Relaxed structures: P6/mmm TaB2(10-11) on P63/mmc NiAs(10-10)

4 cells of TaB2(10-11) on 3 of NiAs(10-10), with [1-210] along [1-21-3]; the film is strained by +3.1% and −0.3% in the plane and −0.1% along its normal. The learned potential PET-MAD placed the film on the substrate, for up to three pairs of terminations. DFT then relaxed up to 6 Å on each side of the interface, with the rest of the substrate held and the rest of the film rigid, and the same atoms of each slab alone.

The strained slab of P6/mmm TaB2(10-11) alone (48 B and 24 Ta atoms), relaxed in r2SCAN+rVV10:
72
Lattice="3.5935 4.9992 0 -7.1869 4.9992 0 0 0 24" pbc="T T F"
B -0.778 2.796 6.522
B -5.27 4.045 6.523
B 1.019 5.295 6.522
B -3.473 6.545 6.523
B -1.146 1.172 6.851
Ta -3.199 2.596 6.934
B 0.65 3.672 6.851
B -3.841 4.922 6.851
Ta -1.402 5.095 6.934
Ta -5.894 6.345 6.934
B -2.045 7.421 6.852
Ta -4.098 8.845 6.934
B -0.22 0.527 8.557
B 1.577 3.027 8.557
B -2.915 4.277 8.557
B -1.119 6.776 8.557
Ta -0.856 2.845 8.921
Ta -5.348 4.095 8.921
Ta 0.941 5.345 8.921
Ta -3.551 6.595 8.921
B -3.312 2.677 9.23
B -1.515 5.177 9.23
B -6.007 6.426 9.23
B -4.21 8.926 9.23
B -2.338 2.001 10.616
B -0.541 4.5 10.616
B -5.033 5.75 10.616
B -3.237 8.25 10.616
Ta -0.295 0.58 10.974
Ta 1.502 3.08 10.974
Ta -2.991 4.33 10.974
Ta -1.194 6.829 10.974
B -0.966 2.92 11.31
B -5.458 4.17 11.31
B 0.831 5.419 11.31
B -3.661 6.669 11.31
B -0.022 2.264 12.692
B -4.514 3.514 12.692
B 1.775 4.764 12.692
B -2.717 6.014 12.692
Ta -2.488 2.106 13.037
Ta -0.692 4.606 13.037
Ta -5.183 5.856 13.037
Ta -3.387 8.355 13.037
B -0.455 0.691 13.382
B 1.342 3.191 13.382
B -3.15 4.441 13.382
B -1.353 6.94 13.382
B -2.185 3.775 14.764
B -6.677 5.025 14.764
B -0.388 6.275 14.764
B -4.88 7.524 14.764
Ta -0.157 2.363 15.09
Ta -4.648 3.613 15.09
Ta 1.64 4.863 15.09
Ta -2.852 6.113 15.09
B -2.589 2.182 15.447
B -0.792 4.681 15.447
B -5.284 5.931 15.447
B -3.487 8.431 15.447
B -1.652 1.534 17.121
Ta -2.309 3.869 17.077
B 0.145 4.034 17.121
Ta -6.801 5.119 17.077
B -4.347 5.284 17.121
Ta -0.512 6.368 17.077
Ta -5.004 7.618 17.077
B -2.55 7.784 17.121
B -0.213 2.404 17.472
B -4.705 3.654 17.472
B 1.583 4.903 17.472
B -2.909 6.153 17.472
